Relaxed structures from a DFT study of these cases:
- the reaction Ni* + CNCH3(g) → Ni(CNCH3)* at a top Ni atom (originally bonded to 5 Cl) on NiCl2(10-14)
- the reaction Ni(CNCH3)* + 2 Cl* → Ni vacancy + NiCl2(CNCH3)(g) at a top Ni atom (originally bonded to 5 Cl) on NiCl2(10-14)
- the reaction Ni* + 2 Cl* → Ni vacancy + NiCl2(g) at a top Ni atom (originally bonded to 5 Cl) on NiCl2(10-14)
- the reaction Ni* + 2 Cl* + CNCH3(g) → Ni vacancy + NiCl2(CNCH3)(g) at a top Ni atom (originally bonded to 5 Cl) on NiCl2(10-14)
- the etch reaction NiCl2(s) + CNCH3(g) → NiCl2(CNCH3)(g) of bulk NiCl2 (R-3m)
- a top Ni atom (originally bonded to 5 Cl) carrying 1 CNCH3 on NiCl2(10-14)

They can include metastable forms and reference structures, such as a clean host or a free molecule. Learned potentials proposed many of the starting structures, and made any amorphous part.

A slab (2 C, 48 Cl, 3 H, 1 N and 24 Ni atoms, net moment 48 μB), relaxed in r2SCAN+rVV10 with the first 18 atoms held:
78
Lattice="12.4831 0 0 -4.6805 11.5724 0 0 0 27.5" pbc="T T F"
Cl 9.55 1.821 6
Cl 6.689 3.749 6
Cl 3.828 5.678 6
Cl 0.968 7.607 6
Cl -1.893 9.536 6
Cl 7.73 11.464 6
Cl 4.924 1.132 6.312
Cl 2.064 3.06 6.312
Cl -0.797 4.989 6.312
Cl 8.825 6.918 6.312
Cl 5.965 8.847 6.312
Cl 3.104 10.775 6.312
Ni 7.295 1.563 6.384
Ni 4.435 3.492 6.384
Ni 1.574 5.42 6.384
Ni -1.287 7.349 6.384
Ni 8.336 9.278 6.384
Ni 5.475 11.207 6.384
Ni 4.867 1.046 8.717
Cl 7.226 1.457 8.704
Ni 1.999 2.971 8.718
Cl 4.361 3.384 8.7
Ni -0.859 4.899 8.727
Cl 1.502 5.312 8.7
Ni 8.765 6.824 8.718
Cl -1.359 7.238 8.701
Ni 5.906 8.763 8.717
Cl 8.266 9.168 8.7
Ni 3.048 10.692 8.72
Cl 5.405 11.103 8.704
Cl 2.517 0.642 8.751
Cl -0.356 2.575 8.77
Cl 9.277 4.493 8.771
Cl 6.411 6.434 8.751
Cl 3.553 8.363 8.755
Cl 0.697 10.288 8.757
Ni 2.475 0.578 11.137
Cl 4.822 0.977 11.109
Cl 1.967 2.907 11.101
Cl -0.894 4.847 11.12
Ni 6.366 6.373 11.138
Cl 8.717 6.771 11.101
Ni 3.51 8.3 11.141
Cl 5.86 8.696 11.108
Ni 0.656 10.224 11.142
Cl 3.002 10.623 11.112
Cl 0.127 0.164 11.159
Ni -0.393 2.512 11.167
Cl 6.858 4.04 11.16
Ni 9.234 4.435 11.167
Cl 4.001 5.961 11.168
Cl 1.15 7.881 11.175
Cl -1.699 9.801 11.168
Cl 9.747 2.117 11.301
Ni 0.062 0.054 13.469
Ni 6.788 3.937 13.469
Ni 3.934 5.862 13.483
Ni 1.087 7.787 13.49
Ni -1.768 9.702 13.483
Cl 2.436 0.479 13.554
Cl -0.338 2.427 13.552
Cl 9.136 4.457 13.551
Cl 6.29 6.3 13.556
Cl 3.452 8.22 13.559
Cl 0.601 10.14 13.558
Ni 9.711 2.063 13.778
Cl 7.368 1.764 13.855
Cl 4.53 3.678 13.881
Cl 1.685 5.605 13.912
Cl -1.161 7.521 13.913
Cl 8.469 9.436 13.883
Cl 5.633 11.349 13.852
C 9.935 2.392 15.685
N 10.183 2.744 16.759
C 10.538 3.25 18.028
H -0.86 3.252 18.121
H 10.165 4.269 18.122
H 10.103 2.627 18.808

A slab (2 C, 48 Cl, 3 H, 1 N and 24 Ni atoms, net moment 48 μB), relaxed in r2SCAN+rVV10 with the first 18 atoms held:
78
Lattice="12.4831 0 0 -4.6805 11.5724 0 0 0 27.5" pbc="T T F"
Cl 9.55 1.821 6
Cl 6.689 3.749 6
Cl 3.828 5.678 6
Cl 0.968 7.607 6
Cl -1.893 9.536 6
Cl 7.73 11.464 6
Cl 4.924 1.132 6.312
Cl 2.064 3.06 6.312
Cl -0.797 4.989 6.312
Cl 8.825 6.918 6.312
Cl 5.965 8.847 6.312
Cl 3.104 10.775 6.312
Ni 7.295 1.563 6.384
Ni 4.435 3.492 6.384
Ni 1.574 5.42 6.384
Ni -1.287 7.349 6.384
Ni 8.336 9.278 6.384
Ni 5.475 11.207 6.384
Ni 4.87 1.047 8.717
Cl 7.226 1.46 8.703
Ni 1.998 2.971 8.718
Cl 4.358 3.385 8.7
Ni -0.858 4.897 8.727
Cl 1.5 5.313 8.701
Cl 6.412 6.431 8.749
Ni 8.766 6.822 8.717
Cl -1.36 7.238 8.701
Ni 5.907 8.763 8.717
Cl 8.262 9.169 8.699
Ni 3.05 10.693 8.72
Cl 5.403 11.105 8.703
Cl 2.52 0.641 8.752
Cl -0.353 2.572 8.769
Cl 9.28 4.49 8.77
Cl 3.557 8.362 8.755
Cl 0.701 10.287 8.756
Ni 2.479 0.578 11.136
Cl 4.827 0.978 11.109
Cl 1.968 2.905 11.102
Cl -0.895 4.841 11.122
Ni 6.368 6.37 11.136
Cl 8.716 6.772 11.098
Ni 3.513 8.3 11.143
Cl 5.861 8.697 11.107
Ni 0.659 10.225 11.142
Cl 3.004 10.623 11.112
Cl 0.128 0.165 11.161
Ni -0.395 2.508 11.168
Cl 6.863 4.036 11.158
Ni 9.235 4.429 11.166
Cl 4.005 5.96 11.168
Cl 1.155 7.879 11.176
Cl -1.696 9.803 11.166
Cl 9.748 2.108 11.307
Ni 0.062 0.053 13.47
Ni 6.794 3.935 13.468
Cl 9.137 4.457 13.549
Ni 3.939 5.862 13.484
Ni 1.092 7.786 13.491
Ni -1.762 9.701 13.48
Cl 2.439 0.478 13.552
Cl -0.337 2.425 13.556
Cl 6.295 6.3 13.553
Cl 3.456 8.219 13.561
Cl 0.605 10.138 13.559
Ni 9.717 2.059 13.78
Cl 7.373 1.763 13.861
Cl 4.536 3.678 13.873
Cl 1.691 5.603 13.918
Cl -1.156 7.52 13.91
Cl 8.474 9.434 13.877
Cl 5.635 11.345 13.862
C 9.928 2.397 15.686
N 10.151 2.762 16.761
C 10.467 3.289 18.032
H 10.292 4.365 18.023
H -0.967 3.095 18.251
H 9.841 2.821 18.79

A slab (2 C, 48 Cl, 3 H, 1 N and 24 Ni atoms, net moment 48 μB), relaxed in r2SCAN+rVV10 with the first 18 atoms held:
78
Lattice="12.4831 0 0 -4.6805 11.5724 0 0 0 27.5" pbc="T T F"
Cl 9.55 1.821 6
Cl 6.689 3.749 6
Cl 3.828 5.678 6
Cl 0.968 7.607 6
Cl -1.893 9.536 6
Cl 7.73 11.464 6
Cl 4.924 1.132 6.312
Cl 2.064 3.06 6.312
Cl -0.797 4.989 6.312
Cl 8.825 6.918 6.312
Cl 5.965 8.847 6.312
Cl 3.104 10.775 6.312
Ni 7.295 1.563 6.384
Ni 4.435 3.492 6.384
Ni 1.574 5.42 6.384
Ni -1.287 7.349 6.384
Ni 8.336 9.278 6.384
Ni 5.475 11.207 6.384
Cl 2.518 0.642 8.746
Ni 4.867 1.046 8.716
Cl 7.225 1.458 8.703
Ni 1.997 2.97 8.719
Cl 4.361 3.384 8.7
Ni -0.859 4.898 8.729
Cl 1.499 5.311 8.702
Cl 6.413 6.433 8.745
Ni 8.765 6.824 8.718
Cl -1.362 7.239 8.701
Ni 5.906 8.763 8.716
Cl 8.263 9.17 8.7
Ni 3.048 10.693 8.718
Cl 5.404 11.104 8.703
Cl -0.356 2.572 8.774
Cl 9.279 4.492 8.772
Cl 3.556 8.363 8.75
Cl 0.697 10.289 8.751
Ni 2.475 0.577 11.135
Cl 4.821 0.977 11.106
Cl 1.966 2.901 11.104
Cl 6.859 4.038 11.149
Cl -0.898 4.842 11.125
Ni 6.366 6.37 11.133
Cl 8.713 6.769 11.103
Ni 3.51 8.3 11.137
Cl 5.859 8.694 11.106
Ni 0.656 10.224 11.137
Cl 3.001 10.623 11.109
Cl 0.129 0.158 11.154
Ni -0.398 2.504 11.172
Ni 9.232 4.428 11.169
Cl 4.003 5.959 11.159
Cl 1.151 7.882 11.164
Cl -1.7 9.805 11.161
Cl 9.744 2.108 11.293
Ni 0.055 0.048 13.463
Ni 6.782 3.927 13.456
Ni 3.932 5.859 13.474
Ni 1.085 7.782 13.477
Ni -1.767 9.701 13.475
Cl 2.432 0.477 13.554
Cl -0.361 2.411 13.563
Cl 9.128 4.43 13.558
Cl 6.289 6.293 13.551
Cl 3.449 8.216 13.555
Cl 0.6 10.136 13.556
Cl 7.338 1.74 13.804
Ni 9.696 2.038 13.759
Cl 5.622 11.32 13.816
Cl 4.524 3.676 13.874
Cl 1.683 5.598 13.887
Cl -1.164 7.517 13.888
Cl 8.47 9.432 13.873
C 9.745 2.21 15.693
N 9.7 2.319 16.844
C 9.615 2.461 18.245
H 8.637 2.864 18.505
H 10.393 3.141 18.587
H 9.745 1.488 18.717

A slab (2 C, 48 Cl, 3 H, 1 N and 24 Ni atoms, net moment 46 μB), relaxed in r2SCAN+rVV10 with the first 18 atoms held:
78
Lattice="12.4831 0 0 -4.6805 11.5724 0 0 0 27.5" pbc="T T F"
Cl 9.55 1.821 6
Cl 6.689 3.749 6
Cl 3.828 5.678 6
Cl 0.968 7.607 6
Cl -1.893 9.536 6
Cl 7.73 11.464 6
Cl 4.924 1.132 6.312
Cl 2.064 3.06 6.312
Cl -0.797 4.989 6.312
Cl 8.825 6.918 6.312
Cl 5.965 8.847 6.312
Cl 3.104 10.775 6.312
Ni 7.295 1.563 6.384
Ni 4.435 3.492 6.384
Ni 1.574 5.42 6.384
Ni -1.287 7.349 6.384
Ni 8.336 9.278 6.384
Ni 5.475 11.207 6.384
Cl 2.522 0.641 8.746
Ni 4.87 1.047 8.716
Cl 7.228 1.461 8.702
Ni 2 2.97 8.717
Cl 4.362 3.386 8.698
Ni -0.858 4.897 8.731
Cl 1.498 5.312 8.702
Cl 6.414 6.433 8.749
Ni 8.765 6.824 8.719
Cl -1.362 7.238 8.702
Ni 5.908 8.764 8.717
Cl 8.265 9.17 8.7
Ni 3.049 10.693 8.719
Cl 5.404 11.106 8.703
Cl -0.356 2.571 8.778
Cl 9.28 4.488 8.776
Cl 3.557 8.363 8.753
Cl 0.701 10.288 8.751
Ni 2.484 0.579 11.133
Cl 4.83 0.977 11.104
Cl 1.98 2.906 11.096
Cl -0.9 4.84 11.127
Ni 6.365 6.373 11.136
Cl 8.717 6.77 11.104
Ni 3.512 8.304 11.139
Cl 5.861 8.699 11.107
Ni 0.659 10.226 11.139
Cl 3.005 10.626 11.109
Cl 0.136 0.166 11.155
Ni -0.383 2.51 11.177
Cl 6.857 4.041 11.153
Ni 9.228 4.436 11.171
Cl 4 5.964 11.164
Cl 1.152 7.885 11.171
Cl -1.697 9.806 11.164
Cl 9.741 2.106 11.335
Ni 0.08 0.068 13.467
Ni 6.767 3.931 13.463
Ni 3.928 5.868 13.478
Ni 1.083 7.793 13.486
Ni -1.762 9.704 13.479
Cl 2.455 0.48 13.551
Cl -0.297 2.425 13.553
Cl 9.118 4.44 13.558
Cl 6.285 6.297 13.553
Cl 3.452 8.226 13.555
Cl 0.605 10.138 13.558
Ni 9.686 2.05 13.736
Cl 7.31 1.753 13.824
Cl 5.642 11.355 13.823
Cl 4.509 3.683 13.874
Cl 1.679 5.613 13.901
Cl -1.164 7.522 13.907
Cl 8.472 9.448 13.879
C 9.885 2.279 15.594
N 10.101 2.504 16.709
C 10.422 2.824 18.045
H -0.981 2.774 18.174
H 10.078 3.834 18.263
H 9.939 2.118 18.718

A slab (2 C, 48 Cl, 3 H, 1 N and 24 Ni atoms, net moment 48 μB), relaxed in r2SCAN+rVV10 with the first 18 atoms held:
78
Lattice="12.4831 0 0 -4.6805 11.5724 0 0 0 27.5" pbc="T T F"
Cl 9.55 1.821 6
Cl 6.689 3.749 6
Cl 3.828 5.678 6
Cl 0.968 7.607 6
Cl -1.893 9.536 6
Cl 7.73 11.464 6
Cl 4.924 1.132 6.312
Cl 2.064 3.06 6.312
Cl -0.797 4.989 6.312
Cl 8.825 6.918 6.312
Cl 5.965 8.847 6.312
Cl 3.104 10.775 6.312
Ni 7.295 1.563 6.384
Ni 4.435 3.492 6.384
Ni 1.574 5.42 6.384
Ni -1.287 7.349 6.384
Ni 8.336 9.278 6.384
Ni 5.475 11.207 6.384
Cl 2.518 0.642 8.748
Ni 4.869 1.046 8.716
Cl 7.227 1.46 8.703
Ni 1.998 2.969 8.718
Cl 4.36 3.384 8.7
Ni -0.859 4.898 8.728
Cl 1.5 5.31 8.702
Cl 6.413 6.433 8.749
Ni 8.766 6.824 8.719
Cl -1.359 7.239 8.702
Ni 5.908 8.764 8.717
Cl 8.264 9.169 8.699
Ni 3.049 10.694 8.718
Cl 5.406 11.104 8.703
Cl -0.355 2.572 8.77
Cl 9.279 4.494 8.771
Cl 3.557 8.364 8.752
Cl 0.699 10.289 8.751
Ni 2.477 0.577 11.134
Cl 4.824 0.977 11.106
Cl 1.968 2.903 11.102
Cl -0.897 4.841 11.123
Ni 6.369 6.371 11.136
Cl 8.715 6.77 11.104
Ni 3.512 8.301 11.138
Cl 5.859 8.696 11.109
Ni 0.657 10.225 11.137
Cl 3.003 10.624 11.108
Cl 0.128 0.162 11.155
Ni -0.396 2.507 11.169
Cl 6.863 4.037 11.156
Ni 9.233 4.43 11.169
Cl 4.006 5.959 11.163
Cl 1.154 7.881 11.166
Cl -1.699 9.804 11.161
Cl 9.745 2.11 11.297
Ni 0.06 0.05 13.463
Ni 6.785 3.93 13.464
Ni 3.936 5.858 13.477
Ni 1.087 7.784 13.479
Ni -1.765 9.702 13.475
Cl 2.436 0.479 13.552
Cl -0.351 2.415 13.559
Cl 9.133 4.436 13.56
Cl 6.292 6.295 13.553
Cl 3.451 8.216 13.555
Cl 0.602 10.138 13.555
Cl 7.35 1.747 13.828
Ni 9.7 2.046 13.765
Cl 5.628 11.328 13.825
Cl 4.528 3.675 13.877
Cl 1.685 5.6 13.892
Cl -1.162 7.518 13.892
Cl 8.472 9.434 13.878
C 9.844 2.236 15.694
N 9.964 2.375 16.836
C 10.131 2.562 18.224
H 11.191 2.507 18.469
H 9.744 3.54 18.505
H 9.59 1.785 18.763

A slab (2 C, 48 Cl, 3 H, 1 N and 24 Ni atoms, net moment 46 μB), relaxed in r2SCAN+rVV10 with the first 18 atoms held:
78
Lattice="12.4831 0 0 -4.6805 11.5724 0 0 0 27.5" pbc="T T F"
Cl 9.55 1.821 6
Cl 6.689 3.749 6
Cl 3.828 5.678 6
Cl 0.968 7.607 6
Cl -1.893 9.536 6
Cl 7.73 11.464 6
Cl 4.924 1.132 6.312
Cl 2.064 3.06 6.312
Cl -0.797 4.989 6.312
Cl 8.825 6.918 6.312
Cl 5.965 8.847 6.312
Cl 3.104 10.775 6.312
Ni 7.295 1.563 6.384
Ni 4.435 3.492 6.384
Ni 1.574 5.42 6.384
Ni -1.287 7.349 6.384
Ni 8.336 9.278 6.384
Ni 5.475 11.207 6.384
Cl 2.519 0.643 8.744
Ni 4.869 1.047 8.714
Cl 7.229 1.458 8.702
Ni 1.999 2.97 8.718
Cl 4.362 3.385 8.698
Ni -0.859 4.897 8.732
Cl 1.498 5.311 8.702
Cl 6.414 6.434 8.748
Ni 8.766 6.823 8.72
Cl -1.361 7.237 8.703
Cl 3.557 8.365 8.748
Ni 5.908 8.764 8.715
Cl 8.265 9.168 8.7
Cl 0.699 10.289 8.749
Ni 3.049 10.693 8.717
Cl 5.406 11.107 8.703
Cl -0.358 2.573 8.78
Cl 9.279 4.49 8.778
Cl 0.136 0.165 11.149
Ni 2.482 0.579 11.13
Cl 4.827 0.977 11.102
Cl 1.976 2.906 11.099
Cl 6.858 4.039 11.148
Cl -0.902 4.838 11.131
Ni 6.365 6.372 11.134
Cl 8.715 6.768 11.108
Ni 3.511 8.302 11.135
Cl 5.859 8.698 11.104
Ni 0.657 10.225 11.134
Cl 3.003 10.624 11.106
Ni -0.385 2.509 11.182
Ni 9.228 4.434 11.175
Cl 4.001 5.963 11.158
Cl 1.154 7.883 11.161
Cl -1.698 9.805 11.157
Cl 9.741 2.105 11.327
Ni 0.074 0.058 13.457
Cl 2.45 0.476 13.547
Ni 6.762 3.923 13.455
Ni 3.926 5.864 13.472
Cl 6.286 6.292 13.549
Ni 1.082 7.785 13.476
Ni -1.765 9.7 13.472
Cl -0.317 2.411 13.562
Cl 9.114 4.413 13.567
Cl 3.448 8.221 13.554
Cl 0.603 10.134 13.551
Ni 9.673 2.027 13.716
Cl 7.285 1.734 13.784
Cl 5.631 11.326 13.778
Cl 4.505 3.681 13.87
Cl 1.676 5.605 13.887
Cl -1.167 7.517 13.884
Cl 8.47 9.44 13.876
C 9.743 2.099 15.592
N 9.772 2.089 16.749
C 9.807 2.047 18.158
H 10.464 1.239 18.478
H 8.802 1.871 18.539
H 10.182 2.995 18.541

A slab (2 C, 48 Cl, 3 H, 1 N and 24 Ni atoms, net moment 48 μB), relaxed in r2SCAN+rVV10 with the first 18 atoms held:
78
Lattice="12.4831 0 0 -4.6805 11.5724 0 0 0 27.5" pbc="T T F"
Cl 9.55 1.821 6
Cl 6.689 3.749 6
Cl 3.828 5.678 6
Cl 0.968 7.607 6
Cl -1.893 9.536 6
Cl 7.73 11.464 6
Cl 4.924 1.132 6.312
Cl 2.064 3.06 6.312
Cl -0.797 4.989 6.312
Cl 8.825 6.918 6.312
Cl 5.965 8.847 6.312
Cl 3.104 10.775 6.312
Ni 7.295 1.563 6.384
Ni 4.435 3.492 6.384
Ni 1.574 5.42 6.384
Ni -1.287 7.349 6.384
Ni 8.336 9.278 6.384
Ni 5.475 11.207 6.384
Ni 4.869 1.047 8.715
Cl 7.228 1.458 8.703
Ni 1.997 2.971 8.718
Cl 4.359 3.384 8.7
Ni -0.86 4.898 8.73
Cl 1.499 5.312 8.702
Cl 6.411 6.434 8.744
Ni 8.766 6.823 8.718
Cl -1.359 7.239 8.702
Cl 3.555 8.363 8.749
Ni 5.907 8.763 8.715
Cl 8.265 9.169 8.7
Ni 3.048 10.693 8.717
Cl 5.406 11.103 8.703
Cl 2.517 0.643 8.75
Cl -0.354 2.573 8.769
Cl 9.279 4.493 8.773
Cl 0.696 10.289 8.751
Ni 2.476 0.577 11.134
Cl 4.824 0.978 11.106
Cl 1.965 2.904 11.105
Cl -0.897 4.839 11.126
Ni 6.368 6.37 11.134
Cl 8.713 6.77 11.103
Ni 3.511 8.299 11.137
Cl 5.858 8.695 11.104
Ni 0.656 10.225 11.135
Cl 3.002 10.621 11.108
Cl 0.126 0.164 11.153
Ni -0.398 2.506 11.17
Cl 6.86 4.037 11.152
Ni 9.232 4.43 11.17
Cl 4.005 5.961 11.161
Cl 1.155 7.881 11.164
Cl -1.699 9.804 11.159
Cl 9.744 2.109 11.293
Ni 0.054 0.044 13.458
Cl 2.434 0.476 13.549
Ni 6.784 3.929 13.46
Ni 3.934 5.859 13.477
Ni 1.087 7.78 13.478
Ni -1.767 9.7 13.473
Cl -0.363 2.41 13.565
Cl 9.13 4.429 13.562
Cl 6.29 6.293 13.554
Cl 3.449 8.215 13.557
Cl 0.601 10.135 13.551
Cl 7.343 1.741 13.807
Ni 9.696 2.039 13.755
Cl 5.62 11.314 13.808
Cl 4.527 3.675 13.875
Cl 1.684 5.597 13.888
Cl -1.162 7.517 13.887
Cl 8.471 9.43 13.874
C 9.782 2.145 15.692
N 9.809 2.144 16.848
C 9.834 2.119 18.259
H 10.476 1.305 18.592
H 8.824 1.964 18.634
H 10.221 3.066 18.631

A slab (2 C, 48 Cl, 3 H, 1 N and 24 Ni atoms, net moment 48 μB), relaxed in r2SCAN+rVV10 with the first 18 atoms held:
78
Lattice="12.4831 0 0 -4.6805 11.5724 0 0 0 27.5" pbc="T T F"
Cl 9.55 1.821 6
Cl 6.689 3.749 6
Cl 3.828 5.678 6
Cl 0.968 7.607 6
Cl -1.893 9.536 6
Cl 7.73 11.464 6
Cl 4.924 1.132 6.312
Cl 2.064 3.06 6.312
Cl -0.797 4.989 6.312
Cl 8.825 6.918 6.312
Cl 5.965 8.847 6.312
Cl 3.104 10.775 6.312
Ni 7.295 1.563 6.384
Ni 4.435 3.492 6.384
Ni 1.574 5.42 6.384
Ni -1.287 7.349 6.384
Ni 8.336 9.278 6.384
Ni 5.475 11.207 6.384
Cl 2.518 0.642 8.749
Ni 4.868 1.047 8.716
Cl 7.226 1.459 8.702
Ni 1.998 2.97 8.719
Cl 4.36 3.384 8.699
Ni -0.859 4.898 8.729
Cl 1.499 5.311 8.702
Cl 6.414 6.433 8.748
Ni 8.766 6.823 8.719
Cl -1.36 7.239 8.702
Ni 5.907 8.763 8.717
Cl 8.264 9.169 8.7
Ni 3.049 10.693 8.718
Cl 5.405 11.104 8.702
Cl -0.355 2.572 8.772
Cl 9.28 4.493 8.772
Cl 3.555 8.363 8.752
Cl 0.698 10.289 8.752
Ni 2.477 0.578 11.136
Cl 4.823 0.978 11.107
Cl 1.966 2.903 11.104
Cl -0.898 4.84 11.125
Ni 6.369 6.37 11.134
Cl 8.716 6.769 11.103
Ni 3.512 8.301 11.138
Cl 5.86 8.696 11.107
Ni 0.658 10.226 11.138
Cl 3.003 10.625 11.109
Cl 0.129 0.161 11.156
Ni -0.396 2.505 11.17
Cl 6.863 4.037 11.155
Ni 9.233 4.429 11.17
Cl 4.005 5.96 11.163
Cl 1.154 7.883 11.167
Cl -1.698 9.806 11.163
Cl 9.744 2.109 11.297
Ni 0.059 0.048 13.464
Ni 6.784 3.93 13.463
Ni 3.936 5.859 13.476
Ni 1.088 7.785 13.48
Ni -1.765 9.703 13.477
Cl 2.436 0.48 13.553
Cl -0.355 2.412 13.561
Cl 9.133 4.433 13.561
Cl 6.293 6.294 13.552
Cl 3.452 8.217 13.555
Cl 0.603 10.139 13.556
Cl 7.346 1.746 13.822
Ni 9.7 2.043 13.763
Cl 5.626 11.323 13.822
Cl 4.527 3.675 13.878
Cl 1.685 5.601 13.892
Cl -1.16 7.52 13.894
Cl 8.472 9.434 13.879
C 9.812 2.214 15.694
N 9.879 2.322 16.845
C 9.965 2.465 18.245
H 10.455 3.408 18.481
H 10.543 1.639 18.658
H 8.963 2.457 18.672

A molecule (2 C, 2 Cl, 3 H, 1 N and 1 Ni atoms, net moment 2 μB), relaxed in r2SCAN+rVV10:
9
pbc="F F F"
Ni -2.072 -1.185 -0.767
Cl -2.009 -1.249 -2.875
Cl -3.17 -1.718 0.954
C -0.515 -0.296 -0.189
N 0.441 0.252 0.164
C 1.607 0.921 0.596
H 1.781 1.789 -0.039
H 1.479 1.241 1.629
H 2.457 0.244 0.527

A molecule (2 C, 2 Cl, 3 H, 1 N and 1 Ni atoms), relaxed in r2SCAN+rVV10:
9
pbc="F F F"
Ni -1.357 -1.778 1.03
Cl -1.964 -0.768 2.73
Cl -1.09 -3.238 -0.413
C -0.418 -0.542 0.314
N 0.219 0.296 -0.172
C 1.002 1.311 -0.759
H 0.378 1.918 -1.413
H 1.805 0.86 -1.34
H 1.426 1.94 0.023
